Relaxed structures: ZnHfBi

In ZnHfBi, a fraction x of the Bi atoms was replaced by Sb. Every composition used one cell of 12 atoms with 4 of these sites, and the atoms and the lattice relaxed.

ZnHfBi (P4/nmm), relaxed in r2SCAN+D3(BJ):
{"group": "P4/nmm", "origin": 2, "cell": {"a": 4.327, "c": 6.997}, "sites": [["Bi", "2c", 0.25, 0.25, 0.6809], ["Hf", "2a", 0.25, 0.75, 0], ["Zn", "2c", 0.25, 0.25, 0.274]]}

Zn4Hf4Bi3Sb (I4mm), relaxed in PBEsol:
{"group": "I4mm", "cell": {"a": 6.074, "c": 13.911}, "sites": [["Bi", "2a", 0, 0, 0.5885], ["Bi", "4b", 0, 0.5, 0.4096], ["Hf", "8c", 0.2499, 0.2499, 0.2489], ["Sb", "2a", 0, 0, 0.095], ["Zn", "2a", 0, 0, 0.3855], ["Zn", "2a", 0, 0, 0.8926], ["Zn", "4b", 0, 0.5, 0.1119]]}

Zn4Hf4Bi3Sb (I4mm), relaxed in HSE06:
{"group": "I4mm", "cell": {"a": 6.157, "c": 14.007}, "sites": [["Bi", "2a", 0, 0, 0.5906], ["Bi", "4b", 0, 0.5, 0.4073], ["Hf", "8c", 0.2498, 0.2498, 0.2489], ["Sb", "2a", 0, 0, 0.0971], ["Zn", "2a", 0, 0, 0.3882], ["Zn", "2a", 0, 0, 0.8955], ["Zn", "4b", 0, 0.5, 0.1092]]}

Zn2Hf2BiSb (Imma), relaxed in PBEsol:
{"group": "Imma", "cell": {"a": 6.057, "b": 6.058, "c": 13.78}, "sites": [["Bi", "4e", 0, 0.25, 0.9109], ["Hf", "8g", 0.25, 0.0002, 0.25], ["Sb", "4e", 0, 0.25, 0.4045], ["Zn", "4e", 0, 0.25, 0.1123], ["Zn", "4e", 0, 0.25, 0.605]]}

Zn2Hf2BiSb (Imma), relaxed in r2SCAN+D3(BJ):
{"group": "Imma", "cell": {"a": 6.082, "b": 6.083, "c": 13.763}, "sites": [["Bi", "4e", 0, 0.25, 0.1602], ["Hf", "8f", 0.2498, 0, 0.5], ["Sb", "4e", 0, 0.25, 0.654], ["Zn", "4e", 0, 0.25, 0.3613], ["Zn", "4e", 0, 0.25, 0.8539]]}

Zn2Hf2BiSb (Imma), relaxed in HSE06:
{"group": "Imma", "cell": {"a": 6.137, "b": 6.138, "c": 13.894}, "sites": [["Bi", "4e", 0, 0.25, 0.8414], ["Hf", "8f", 0.2497, 0, 0.5], ["Sb", "4e", 0, 0.25, 0.3476], ["Zn", "4e", 0, 0.25, 0.1478], ["Zn", "4e", 0, 0.25, 0.6403]]}

Zn2Hf2BiSb (Imma), relaxed in HISS:
{"group": "Imma", "cell": {"a": 6.126, "b": 6.127, "c": 13.824}, "sites": [["Bi", "4e", 0, 0.25, 0.1584], ["Hf", "8f", 0.2496, 0, 0.5], ["Sb", "4e", 0, 0.25, 0.6523], ["Zn", "4e", 0, 0.25, 0.359], ["Zn", "4e", 0, 0.25, 0.8516]]}

Zn4Hf4BiSb3 (I4mm), relaxed in PBEsol:
{"group": "I4mm", "cell": {"a": 6.037, "c": 13.673}, "sites": [["Bi", "2a", 0, 0, 0.5898], ["Hf", "8c", 0.2499, 0.2499, 0.2511], ["Sb", "2a", 0, 0, 0.0961], ["Sb", "4b", 0, 0.5, 0.4059], ["Zn", "2a", 0, 0, 0.3897], ["Zn", "2a", 0, 0, 0.8972], ["Zn", "4b", 0, 0.5, 0.1055]]}

Zn4Hf4BiSb3 (I4mm), relaxed in HSE06:
{"group": "I4mm", "cell": {"a": 6.119, "c": 13.79}, "sites": [["Bi", "2a", 0, 0, 0.5921], ["Hf", "8c", 0.2498, 0.2498, 0.2511], ["Sb", "2a", 0, 0, 0.0983], ["Sb", "4b", 0, 0.5, 0.4037], ["Zn", "2a", 0, 0, 0.3922], ["Zn", "2a", 0, 0, 0.8998], ["Zn", "4b", 0, 0.5, 0.1028]]}

ZnHfSb (P4/nmm), relaxed in PBEsol:
{"group": "P4/nmm", "origin": 2, "cell": {"a": 4.255, "c": 6.784}, "sites": [["Hf", "2a", 0.25, 0.75, 0], ["Sb", "2c", 0.25, 0.25, 0.3104], ["Zn", "2c", 0.25, 0.25, 0.7071]]}

ZnHfSb (P4/nmm), relaxed in HSE06:
{"group": "P4/nmm", "origin": 2, "cell": {"a": 4.312, "c": 6.847}, "sites": [["Hf", "2a", 0.25, 0.75, 0], ["Sb", "2c", 0.25, 0.25, 0.3061], ["Zn", "2c", 0.25, 0.25, 0.7019]]}

ZnHfSb (P4/nmm), relaxed in HISS:
{"group": "P4/nmm", "origin": 2, "cell": {"a": 4.304, "c": 6.814}, "sites": [["Hf", "2a", 0.25, 0.75, 0], ["Sb", "2c", 0.25, 0.25, 0.6941], ["Zn", "2c", 0.25, 0.25, 0.299]]}
